Relaxed structures: I-42m Zr3GeO8(001) on F-43m BeSe(110)

3 cells of Zr3GeO8(001) on 4 of BeSe(110), with [1-10] along [1-10]; the film is strained by +2.9% and −3.0% in the plane and +0.3% along its normal. The learned potential PET-MAD placed the film on the substrate, for up to three pairs of terminations. DFT then relaxed up to 6 Å on each side of the interface, with the rest of the substrate held and the rest of the film rigid, and the same atoms of each slab alone.

The interface (40 Be, 12 Ge, 96 O, 40 Se and 36 Zr atoms), relaxed in r2SCAN+rVV10:
224
Lattice="-7.291 0 0 -3.6455 -10.311 0 0 0 51.2" pbc="T T F"
Se -7.289 -9.103 6.506
Se -3.643 -9.103 6.506
Se -7.289 -3.948 6.506
Se -3.643 -3.948 6.506
Be -9.112 -8.102 7.054
Be -5.466 -8.102 7.054
Be -5.466 -2.946 7.054
Be -1.821 -2.946 7.054
Be -7.288 -10.3 8.384
Be -3.643 -10.3 8.384
Se -9.112 -6.44 8.446
Se -5.467 -6.44 8.446
Be -7.288 -5.144 8.384
Be -3.643 -5.144 8.384
Se -5.467 -1.284 8.446
Se -1.821 -1.284 8.446
Se -7.29 -9.031 10.254
Se -3.645 -9.031 10.254
Be -9.112 -7.738 10.275
Be -5.467 -7.738 10.275
Se -7.29 -3.875 10.254
Se -3.645 -3.875 10.254
Be -5.467 -2.582 10.275
Be -1.821 -2.582 10.275
Se -9.114 -6.444 12.075
Se -5.468 -6.444 12.075
Be -7.291 -5.155 12.075
Be -3.646 -5.155 12.075
Se -5.468 -1.289 12.075
Se -1.823 -1.289 12.075
Be -3.646 0 12.075
Be 0 0 12.075
Se -7.291 -9.022 13.898
Se -3.646 -9.022 13.898
Be -9.114 -7.733 13.898
Be -5.468 -7.733 13.898
Se -7.291 -3.867 13.898
Se -3.646 -3.867 13.898
Be -5.468 -2.578 13.898
Be -1.823 -2.578 13.898
Se -9.114 -6.444 15.72
Se -5.468 -6.444 15.72
Be -7.291 -5.155 15.72
Be -3.646 -5.155 15.72
Se -5.468 -1.289 15.72
Se -1.823 -1.289 15.72
Be -3.646 0 15.72
Be 0 0 15.72
Se -7.291 -9.022 17.543
Se -3.646 -9.022 17.543
Be -9.114 -7.733 17.543
Be -5.468 -7.733 17.543
Se -7.291 -3.867 17.543
Se -3.646 -3.867 17.543
Be -5.468 -2.578 17.543
Be -1.823 -2.578 17.543
Se -9.104 -6.379 19.334
Se -5.465 -6.373 19.328
Be -7.308 -0.065 19.321
Be -3.651 -0.064 19.331
Be -7.285 -5.097 19.404
Be -3.643 -5.088 19.422
Se -1.834 -1.353 19.375
Se -5.48 -1.349 19.397
Se -3.656 -8.981 21.005
Be -9.115 -7.817 20.98
Be -5.502 -7.757 21.011
Se -7.266 -9.035 21.063
Se -7.298 -3.91 21.343
Be -5.46 -2.575 21.3
Be -1.785 -2.577 21.266
Se -3.65 -3.892 21.377
Se -9.285 -6.833 22.937
Se -1.555 -1.055 22.916
Be -7.107 -10.131 23.036
Be -3.54 -9.962 22.976
Se -5.677 -6.758 22.986
Be -7.559 -5.478 23.031
Be -3.843 -5.512 23.047
Se -5.339 -0.988 22.987
O -3.614 -9.078 24.319
O -7.165 -9.335 24.429
O -7.737 -5.03 24.519
O -3.907 -5.109 24.552
O -3.037 -2.436 24.758
O -6.495 -3.012 24.913
Zr -9.06 -8.928 25.244
Zr -5.389 -8.882 25.438
Zr -5.855 -5.088 25.414
Zr -1.125 -2.256 25.422
Zr -2.169 -5.495 25.535
Zr -4.762 -2.043 25.524
O -8.611 -7.257 26.229
O -5.777 -7.057 26.218
O -1.187 -0.397 26.238
O -5.606 -0.276 26.32
O -4.822 -3.788 26.616
O -1.924 -3.803 26.568
O -3.575 -8.629 27.034
O -6.909 -9.136 27.145
O -7.049 -5.172 27.23
O -3.356 -5.792 27.253
O -7.162 -2.261 27.31
O -3.496 -1.738 27.282
Zr -7.071 -7.174 28.021
Zr -7.085 -0.299 28.013
Zr -3.413 -3.745 28.127
Ge -3.441 -7.281 28.191
Ge -3.419 -0.247 28.195
Ge -7.081 -3.736 28.266
O -9.114 -7.236 28.966
O -5.044 -7.164 28.974
O -1.831 -0.297 29.009
O -5.02 -0.221 28.997
O -5.522 -3.722 29.116
O -1.344 -3.743 29.12
O -3.443 -9.129 29.686
O -7.064 -8.57 29.751
O -7.085 -5.826 29.763
O -3.428 -5.136 29.784
O -3.432 -2.351 29.795
O -7.064 -1.588 29.797
Zr -8.898 -8.885 30.679
Zr -5.252 -8.886 30.696
Zr -8.898 -5.449 30.696
Zr -5.253 -5.448 30.679
Zr -5.252 -2.012 30.696
Zr -1.607 -2.011 30.679
O -9.309 -7.174 31.682
O -4.849 -7.16 31.683
O -8.495 -3.723 31.683
O -5.664 -3.737 31.682
O -4.849 -0.286 31.683
O -2.018 -0.3 31.682
O -3.448 -9.149 32.406
O -7.068 -8.621 32.406
O -7.093 -5.713 32.406
O -3.422 -5.184 32.406
O -3.448 -2.276 32.406
O -7.068 -1.747 32.406
Zr -3.43 -7.167 33.327
Zr -7.075 -3.73 33.327
Zr -3.43 -0.293 33.327
Ge -7.077 -7.167 33.404
Ge -3.431 -3.73 33.404
Ge -7.077 -0.293 33.404
O -8.639 -7.165 34.283
O -5.516 -7.176 34.283
O -4.993 -3.728 34.283
O -1.87 -3.739 34.283
O -5.516 -0.302 34.283
O -1.348 -0.291 34.283
O -7.082 -9.242 35.017
O -3.425 -8.538 35.016
O -3.437 -5.805 35.017
O -7.07 -5.101 35.016
O -7.082 -2.368 35.017
O -3.425 -1.664 35.016
Zr -8.898 -8.886 35.939
Zr -5.253 -8.885 35.922
Zr -8.898 -5.448 35.922
Zr -5.252 -5.449 35.939
Zr -5.253 -2.011 35.922
Zr -1.607 -2.012 35.939
O -8.495 -7.16 36.926
O -5.664 -7.174 36.925
O -4.849 -3.723 36.926
O -2.018 -3.737 36.925
O -5.664 -0.3 36.925
O -1.204 -0.286 36.926
O -7.093 -9.149 37.649
O -3.422 -8.621 37.649
O -3.448 -5.713 37.649
O -7.068 -5.184 37.649
O -7.093 -2.276 37.649
O -3.422 -1.747 37.649
Zr -7.076 -7.167 38.57
Ge -3.431 -7.167 38.647
Ge -7.077 -3.73 38.647
Zr -3.43 -3.73 38.57
Zr -7.076 -0.293 38.57
Ge -3.431 -0.293 38.647
O -9.161 -7.176 39.526
O -4.993 -7.165 39.526
O -5.516 -3.739 39.526
O -1.348 -3.728 39.526
O -4.993 -0.291 39.526
O -1.87 -0.302 39.526
O -3.435 -9.256 40.289
O -7.074 -8.522 40.285
O -7.08 -5.819 40.289
O -3.429 -5.085 40.285
O -3.435 -2.382 40.289
O -7.074 -1.648 40.285
Zr -8.899 -8.882 41.179
Zr -5.254 -8.889 41.19
Zr -8.899 -5.451 41.19
Zr -5.253 -5.445 41.179
Zr -5.254 -2.014 41.19
Zr -1.608 -2.008 41.179
O -9.361 -7.17 42.117
O -4.846 -7.164 42.125
O -8.492 -3.727 42.125
O -5.716 -3.733 42.117
O -4.846 -0.29 42.125
O -2.071 -0.296 42.117
O -3.474 -9.124 43.04
O -7.107 -8.646 43.037
O -7.119 -5.687 43.04
O -3.462 -5.209 43.037
O -3.474 -2.25 43.04
O -7.107 -1.772 43.037
Zr -3.456 -7.167 43.791
Zr -7.102 -3.73 43.791
Zr -3.456 -0.293 43.791
Ge -7.106 -7.168 44.05
Ge -3.461 -3.731 44.05
Ge -7.106 -0.294 44.05
O -8.787 -7.171 44.706
O -5.429 -7.163 44.71
O -5.142 -3.734 44.706
O -1.784 -3.726 44.71
O -5.429 -0.289 44.71
O -1.496 -0.297 44.706

The strained slab of I-42m Zr3GeO8(001) alone (12 Ge, 96 O and 36 Zr atoms), relaxed in r2SCAN+rVV10:
144
Lattice="-7.291 0 0 -3.6455 -10.311 0 0 0 33.6" pbc="T T F"
O -7.562 -8.875 6.67
O -6.265 -5.514 6.726
O -2.619 -5.42 6.727
O -3.917 -2.058 6.669
O -3.912 -8.019 6.961
O -7.558 -2.916 6.961
Zr -5.819 -8.818 7.624
Zr -4.467 -5.795 7.566
Zr -8.112 -5.139 7.566
Zr -2.175 -2.116 7.623
Zr -9.317 -8.647 7.678
Zr -5.672 -2.286 7.678
O -1.453 -0.312 8.168
O -5.902 -0.311 8.269
O -8.443 -7.028 8.532
O -4.798 -3.906 8.53
O -5.65 -7.193 8.754
O -2.005 -3.74 8.754
O -7.172 -9.171 9.356
O -3.529 -1.763 9.355
O -3.268 -8.666 9.502
O -3.5 -5.802 9.489
O -7.144 -5.132 9.489
O -6.913 -2.267 9.501
Zr -7.1 -7.142 10.272
Zr -3.454 -3.791 10.272
Zr -7.053 -0.311 10.259
Ge -3.456 -0.312 10.37
Ge -3.446 -7.221 10.508
Ge -7.091 -3.713 10.507
O -1.824 -0.315 11.111
O -5.053 -0.309 11.174
O -9.141 -7.174 11.289
O -5.022 -7.226 11.319
O -5.495 -3.76 11.289
O -1.377 -3.706 11.317
O -3.44 -9.262 12.003
O -7.085 -8.621 11.96
O -7.082 -5.812 12
O -3.432 -5.12 12
O -3.444 -2.312 11.961
O -7.08 -1.671 12.003
Zr -8.905 -8.901 12.905
Zr -5.259 -8.902 12.922
Zr -8.905 -5.465 12.922
Zr -5.259 -5.464 12.905
Zr -5.259 -2.028 12.922
Zr -1.614 -2.027 12.905
O -9.316 -7.19 13.909
O -4.856 -7.176 13.909
O -5.671 -3.753 13.909
O -8.502 -3.739 13.909
O -4.856 -0.302 13.909
O -2.025 -0.317 13.909
O -3.455 -9.166 14.633
O -7.075 -8.637 14.632
O -7.1 -5.729 14.633
O -3.429 -5.2 14.632
O -3.455 -2.292 14.633
O -7.075 -1.763 14.632
Ge -7.084 -7.183 15.631
Zr -3.437 -7.184 15.554
Zr -7.082 -3.746 15.554
Ge -3.438 -3.746 15.631
Ge -7.084 -0.309 15.631
Zr -3.437 -0.309 15.554
O -8.646 -7.181 16.509
O -5.522 -7.192 16.509
O -1.877 -3.755 16.509
O -5 -3.744 16.509
O -5.522 -0.318 16.509
O -1.355 -0.307 16.509
O -7.089 -9.258 17.244
O -3.431 -8.554 17.243
O -3.444 -5.821 17.244
O -7.077 -5.117 17.243
O -7.089 -2.384 17.244
O -3.431 -1.68 17.243
Zr -5.259 -8.901 18.149
Zr -8.905 -5.464 18.149
Zr -5.259 -2.027 18.149
Zr -8.905 -8.902 18.166
Zr -5.259 -5.465 18.166
Zr -1.614 -2.028 18.166
O -8.502 -7.176 19.153
O -5.671 -7.19 19.152
O -2.025 -3.753 19.152
O -4.856 -3.739 19.153
O -5.671 -0.317 19.152
O -1.21 -0.302 19.153
O -7.1 -9.166 19.876
O -3.429 -8.637 19.875
O -3.455 -5.729 19.876
O -7.075 -5.2 19.875
O -7.1 -2.292 19.876
O -3.429 -1.763 19.875
Zr -7.082 -7.184 20.797
Zr -3.437 -3.746 20.797
Zr -7.082 -0.309 20.797
Ge -3.438 -7.183 20.874
Ge -7.084 -3.746 20.874
Ge -3.438 -0.309 20.874
O -9.168 -7.192 21.752
O -5 -7.181 21.753
O -5.522 -3.755 21.752
O -1.355 -3.744 21.753
O -5 -0.307 21.753
O -1.877 -0.318 21.752
O -3.442 -9.272 22.516
O -7.081 -8.538 22.512
O -7.087 -5.835 22.516
O -3.436 -5.101 22.512
O -3.442 -2.398 22.516
O -7.081 -1.664 22.512
Zr -8.906 -8.898 23.405
Zr -5.261 -8.905 23.416
Zr -8.906 -5.468 23.416
Zr -5.26 -5.461 23.405
Zr -5.261 -2.031 23.416
Zr -1.615 -2.024 23.405
O -9.368 -7.186 24.343
O -5.723 -3.749 24.343
O -2.078 -0.312 24.343
O -4.853 -7.18 24.351
O -8.498 -3.743 24.351
O -4.853 -0.306 24.351
O -3.48 -9.14 25.267
O -7.114 -8.662 25.264
O -7.126 -5.703 25.267
O -3.469 -5.226 25.264
O -3.48 -2.266 25.267
O -7.114 -1.788 25.264
Zr -3.463 -7.183 26.018
Zr -7.109 -3.746 26.018
Zr -3.463 -0.309 26.018
Ge -7.113 -7.184 26.276
Ge -3.468 -3.747 26.276
Ge -7.113 -0.31 26.276
O -8.794 -7.187 26.933
O -5.436 -7.179 26.937
O -5.149 -3.75 26.933
O -1.791 -3.742 26.937
O -5.436 -0.305 26.937
O -1.503 -0.313 26.933

The interface (40 Be, 12 Ge, 96 O, 40 Se and 36 Zr atoms), relaxed in r2SCAN+rVV10:
224
Lattice="-7.291 0 0 -3.6455 -10.311 0 0 0 51.84" pbc="T T F"
Se -7.289 -9.103 6.774
Se -3.643 -9.103 6.774
Se -7.289 -3.948 6.774
Se -3.643 -3.948 6.774
Be -9.112 -8.102 7.322
Be -5.466 -8.102 7.322
Be -5.466 -2.946 7.322
Be -1.821 -2.946 7.322
Be -7.288 -10.3 8.652
Be -3.643 -10.3 8.652
Se -9.112 -6.44 8.714
Se -5.467 -6.44 8.714
Be -7.288 -5.144 8.652
Be -3.643 -5.144 8.652
Se -5.467 -1.284 8.714
Se -1.821 -1.284 8.714
Se -7.29 -9.031 10.521
Se -3.645 -9.031 10.521
Be -9.112 -7.738 10.543
Be -5.467 -7.738 10.543
Se -7.29 -3.875 10.521
Se -3.645 -3.875 10.521
Be -5.467 -2.582 10.543
Be -1.821 -2.582 10.543
Se -9.114 -6.444 12.342
Se -5.468 -6.444 12.342
Be -7.291 -5.155 12.342
Be -3.646 -5.155 12.342
Se -5.468 -1.289 12.342
Se -1.823 -1.289 12.342
Be -3.646 0 12.342
Be 0 0 12.342
Se -7.291 -9.022 14.165
Se -3.646 -9.022 14.165
Be -9.114 -7.733 14.165
Be -5.468 -7.733 14.165
Se -7.291 -3.867 14.165
Se -3.646 -3.867 14.165
Be -5.468 -2.578 14.165
Be -1.823 -2.578 14.165
Se -9.114 -6.444 15.988
Se -5.468 -6.444 15.988
Be -7.291 -5.155 15.988
Be -3.646 -5.155 15.988
Se -5.468 -1.289 15.988
Se -1.823 -1.289 15.988
Be -3.646 0 15.988
Be 0 0 15.988
Se -7.291 -9.022 17.811
Se -3.646 -9.022 17.811
Be -9.114 -7.733 17.811
Be -5.468 -7.733 17.811
Se -7.291 -3.867 17.811
Se -3.646 -3.867 17.811
Be -5.468 -2.578 17.811
Be -1.823 -2.578 17.811
Be -7.291 -5.278 19.561
Be -3.646 -5.256 19.579
Se -5.476 -1.186 19.579
Se -1.815 -1.186 19.578
Be -7.291 -10.225 19.721
Be -3.646 -10.219 19.691
Se -9.115 -6.545 19.681
Se -5.467 -6.545 19.68
Se -7.292 -3.898 21.226
Se -3.646 -3.786 21.183
Be -5.512 -2.648 21.187
Be -1.781 -2.647 21.185
Se -3.646 -9.029 21.678
Be -9.137 -7.692 21.681
Be -5.444 -7.689 21.681
Se -7.291 -9.057 21.784
Se -5.566 -1.703 23.116
Se -1.727 -1.705 23.113
Be -7.29 -4.833 23.217
Be -3.645 -4.603 23.169
Se -9.196 -6.042 23.254
Se -5.385 -6.041 23.252
Be -3.645 -0.589 23.298
Be -7.294 -0.33 23.275
O -3.642 -3.907 24.665
O -7.291 -4.25 24.757
O -3.645 -0.591 24.917
O -7.296 -0.254 24.88
O -3.65 -7.755 24.959
O -7.291 -7.493 25.034
Ge -3.648 -2.342 25.542
Zr -3.644 -5.887 25.679
Ge -7.299 -5.839 25.661
Zr -7.28 -2.311 25.653
Ge -3.657 -9.165 25.92
Zr -7.299 -9.167 26.012
O -5.208 -2.342 26.445
O -2.086 -2.332 26.448
O -8.844 -5.775 26.6
O -5.741 -5.784 26.587
O -9.343 -9.218 26.725
O -5.255 -9.22 26.738
O -3.651 -4.425 27.368
O -7.295 -3.635 27.365
O -7.305 -0.963 27.38
O -3.666 -7.146 27.467
O -7.317 -7.85 27.629
O -3.668 -0.323 27.56
Zr -1.812 -4.041 28.248
Zr -5.453 -4.102 28.253
Zr -1.805 -0.658 28.346
Zr -9.151 -7.5 28.406
Zr -5.458 -7.457 28.389
Zr -5.501 -0.603 28.373
O -2.422 -2.36 29.229
O -9.739 -9.217 29.322
O -6.074 -5.754 29.273
O -8.928 -5.74 29.326
O -5.258 -2.369 29.274
O -5.297 -9.226 29.373
O -7.586 -7.735 30.125
O -3.896 -7.234 30.072
O -3.919 -4.326 30.067
O -7.559 -3.79 30.066
O -7.528 -0.895 30.051
O -3.945 -0.377 30.112
Zr -3.873 -9.214 30.987
Zr -7.519 -5.777 30.987
Zr -3.873 -2.341 30.987
Ge -7.52 -9.214 31.064
Ge -3.874 -5.777 31.064
Ge -7.52 -2.34 31.064
O -9.082 -9.212 31.942
O -5.959 -9.223 31.942
O -5.436 -5.775 31.942
O -2.313 -5.786 31.942
O -5.959 -2.349 31.942
O -1.791 -2.338 31.942
O -3.88 -7.852 32.677
O -7.513 -7.148 32.676
O -7.526 -4.415 32.677
O -3.868 -3.711 32.676
O -3.88 -0.978 32.677
O -0.222 -0.274 32.676
Zr -9.341 -7.495 33.581
Zr -5.695 -7.496 33.599
Zr -5.696 -4.058 33.581
Zr -2.05 -4.059 33.599
Zr -5.695 -0.622 33.599
Zr -2.05 -0.621 33.581
O -8.938 -9.207 34.586
O -6.107 -9.221 34.585
O -5.292 -5.77 34.586
O -2.462 -5.785 34.585
O -6.107 -2.348 34.585
O -1.647 -2.333 34.586
O -3.891 -7.76 35.309
O -7.511 -7.231 35.308
O -7.536 -4.323 35.309
O -3.865 -3.794 35.308
O -3.891 -0.886 35.309
O -0.22 -0.357 35.308
Zr -7.519 -9.214 36.23
Zr -3.873 -5.777 36.23
Zr -7.519 -2.341 36.23
Ge -3.874 -9.214 36.307
Ge -7.52 -5.777 36.307
Ge -3.874 -2.34 36.307
O -9.604 -9.223 37.185
O -5.436 -9.212 37.185
O -9.082 -5.775 37.185
O -5.959 -5.786 37.185
O -5.436 -2.338 37.185
O -2.313 -2.349 37.185
O -7.526 -7.852 37.92
O -3.868 -7.148 37.919
O -3.88 -4.415 37.92
O -7.513 -3.711 37.919
O -7.526 -0.978 37.92
O -3.868 -0.274 37.919
Zr -9.341 -7.496 38.842
Zr -5.696 -7.495 38.825
Zr -5.695 -4.059 38.842
Zr -2.05 -4.058 38.825
Zr -5.696 -0.621 38.825
Zr -2.05 -0.622 38.842
O -9.753 -9.221 39.828
O -5.292 -9.207 39.829
O -8.938 -5.77 39.829
O -6.107 -5.785 39.828
O -5.292 -2.333 39.829
O -2.462 -2.348 39.828
O -7.536 -7.747 40.565
O -3.868 -7.245 40.563
O -3.89 -4.31 40.565
O -7.513 -3.808 40.563
O -7.536 -0.873 40.565
O -3.868 -0.371 40.563
Ge -7.522 -9.215 41.543
Zr -3.876 -9.214 41.495
Zr -7.521 -5.777 41.495
Ge -3.876 -5.778 41.543
Ge -7.522 -2.341 41.543
Zr -3.876 -2.34 41.495
O -9.095 -9.216 42.385
O -5.949 -9.211 42.387
O -5.45 -5.779 42.385
O -2.303 -5.774 42.387
O -5.949 -2.337 42.387
O -1.804 -2.342 42.385
O -3.876 -7.823 43.221
O -7.522 -7.167 43.223
O -7.522 -4.386 43.221
O -3.876 -3.73 43.223
O -3.876 -0.949 43.221
O -0.231 -0.293 43.223
Zr -9.345 -7.493 44.073
Zr -5.699 -7.493 44.074
Zr -5.699 -4.056 44.073
Zr -2.053 -4.056 44.074
Zr -5.699 -0.619 44.074
Zr -2.054 -0.619 44.073
O -9.221 -9.211 45.082
O -5.82 -9.212 45.082
O -5.576 -5.774 45.082
O -2.174 -5.775 45.082
O -5.82 -2.338 45.082
O -1.93 -2.337 45.082

The strained slab of I-42m Zr3GeO8(001) alone (12 Ge, 96 O and 36 Zr atoms), relaxed in r2SCAN+rVV10:
144
Lattice="-7.291 0 0 -3.6455 -10.311 0 0 0 33.6" pbc="T T F"
O -3.624 -7.634 6.695
O -7.269 -7.401 6.695
O -7.269 -4.197 6.694
O -3.623 -3.964 6.694
O -3.624 -0.76 6.695
O -7.269 -0.527 6.694
Ge -3.629 -9.236 7.453
Ge -7.274 -5.799 7.453
Ge -3.629 -2.362 7.453
Zr -7.265 -9.236 7.648
Zr -3.619 -5.799 7.648
Zr -7.265 -2.362 7.648
O -9.342 -9.235 8.366
O -5.201 -9.236 8.372
O -8.846 -5.799 8.372
O -5.696 -5.798 8.366
O -5.201 -2.362 8.372
O -2.051 -2.361 8.366
O -7.283 -7.895 9.317
O -3.639 -7.138 9.317
O -3.638 -4.458 9.317
O -7.284 -3.701 9.317
O -7.283 -1.021 9.317
O -3.639 -0.265 9.317
Zr -9.093 -7.545 10.158
Zr -5.449 -7.486 10.16
Zr -5.448 -4.109 10.158
Zr -1.803 -4.049 10.16
Zr -1.802 -0.672 10.158
Zr -5.449 -0.612 10.16
O -9.721 -9.233 11.088
O -5.271 -9.235 11.141
O -8.916 -5.798 11.141
O -6.076 -5.796 11.088
O -5.271 -2.361 11.141
O -2.43 -2.359 11.088
O -7.566 -7.772 11.917
O -3.925 -7.259 11.918
O -3.92 -4.335 11.917
O -7.57 -3.822 11.918
O -7.565 -0.898 11.917
O -3.925 -0.385 11.918
Zr -3.875 -9.234 12.815
Zr -7.52 -5.797 12.815
Zr -3.875 -2.36 12.815
Ge -7.522 -9.234 12.892
Ge -3.876 -5.797 12.892
Ge -7.522 -2.36 12.892
O -9.084 -9.232 13.771
O -5.96 -9.242 13.77
O -5.438 -5.795 13.771
O -2.315 -5.805 13.77
O -5.961 -2.368 13.77
O -1.793 -2.357 13.771
O -3.882 -7.871 14.505
O -7.515 -7.167 14.504
O -7.527 -4.434 14.505
O -3.87 -3.73 14.504
O -3.882 -0.997 14.505
O -0.224 -0.293 14.504
Zr -9.343 -7.515 15.409
Zr -5.697 -7.515 15.427
Zr -5.697 -4.078 15.409
Zr -2.052 -4.078 15.427
Zr -5.697 -0.641 15.427
Zr -2.052 -0.641 15.409
O -8.94 -9.226 16.414
O -6.109 -9.241 16.413
O -5.294 -5.789 16.414
O -2.463 -5.804 16.413
O -6.109 -2.367 16.413
O -1.649 -2.352 16.414
O -3.893 -7.779 17.137
O -7.513 -7.251 17.136
O -7.538 -4.342 17.137
O -3.867 -3.814 17.136
O -3.893 -0.905 17.137
O -0.222 -0.377 17.136
Zr -7.52 -9.234 18.058
Ge -3.876 -9.234 18.135
Ge -7.522 -5.797 18.135
Zr -3.875 -5.797 18.058
Zr -7.52 -2.36 18.058
Ge -3.876 -2.36 18.135
O -9.606 -9.242 19.014
O -5.438 -9.232 19.014
O -9.084 -5.795 19.014
O -5.961 -5.805 19.014
O -5.438 -2.357 19.014
O -2.315 -2.368 19.014
O -7.527 -7.871 19.748
O -3.87 -7.167 19.747
O -3.882 -4.434 19.748
O -7.515 -3.73 19.747
O -7.527 -0.997 19.748
O -3.87 -0.293 19.747
Zr -9.343 -7.515 20.67
Zr -5.697 -7.515 20.653
Zr -5.697 -4.078 20.67
Zr -2.052 -4.078 20.653
Zr -5.698 -0.641 20.653
Zr -2.052 -0.641 20.67
O -9.754 -9.241 21.656
O -5.294 -9.226 21.657
O -8.94 -5.789 21.657
O -6.109 -5.804 21.656
O -5.294 -2.352 21.657
O -2.463 -2.367 21.656
O -7.538 -7.767 22.393
O -3.87 -7.264 22.391
O -3.892 -4.33 22.393
O -7.515 -3.827 22.391
O -7.538 -0.893 22.393
O -3.87 -0.39 22.391
Zr -3.878 -9.233 23.323
Zr -7.523 -5.796 23.323
Zr -3.878 -2.359 23.323
Ge -7.524 -9.235 23.371
Ge -3.878 -5.798 23.371
Ge -7.524 -2.361 23.371
O -9.097 -9.236 24.213
O -5.951 -9.23 24.215
O -5.452 -5.798 24.213
O -2.305 -5.793 24.215
O -5.951 -2.356 24.215
O -1.806 -2.361 24.213
O -3.878 -7.842 25.049
O -7.524 -4.405 25.049
O -3.878 -0.968 25.049
O -7.524 -7.186 25.051
O -3.878 -3.749 25.051
O -0.233 -0.312 25.051
Zr -9.347 -7.513 25.901
Zr -5.701 -7.513 25.902
Zr -5.701 -4.076 25.901
Zr -2.055 -4.076 25.902
Zr -5.701 -0.639 25.902
Zr -2.056 -0.639 25.901
O -9.223 -9.23 26.91
O -5.822 -9.231 26.91
O -5.578 -5.793 26.91
O -2.176 -5.794 26.91
O -5.822 -2.357 26.91
O -1.932 -2.356 26.91
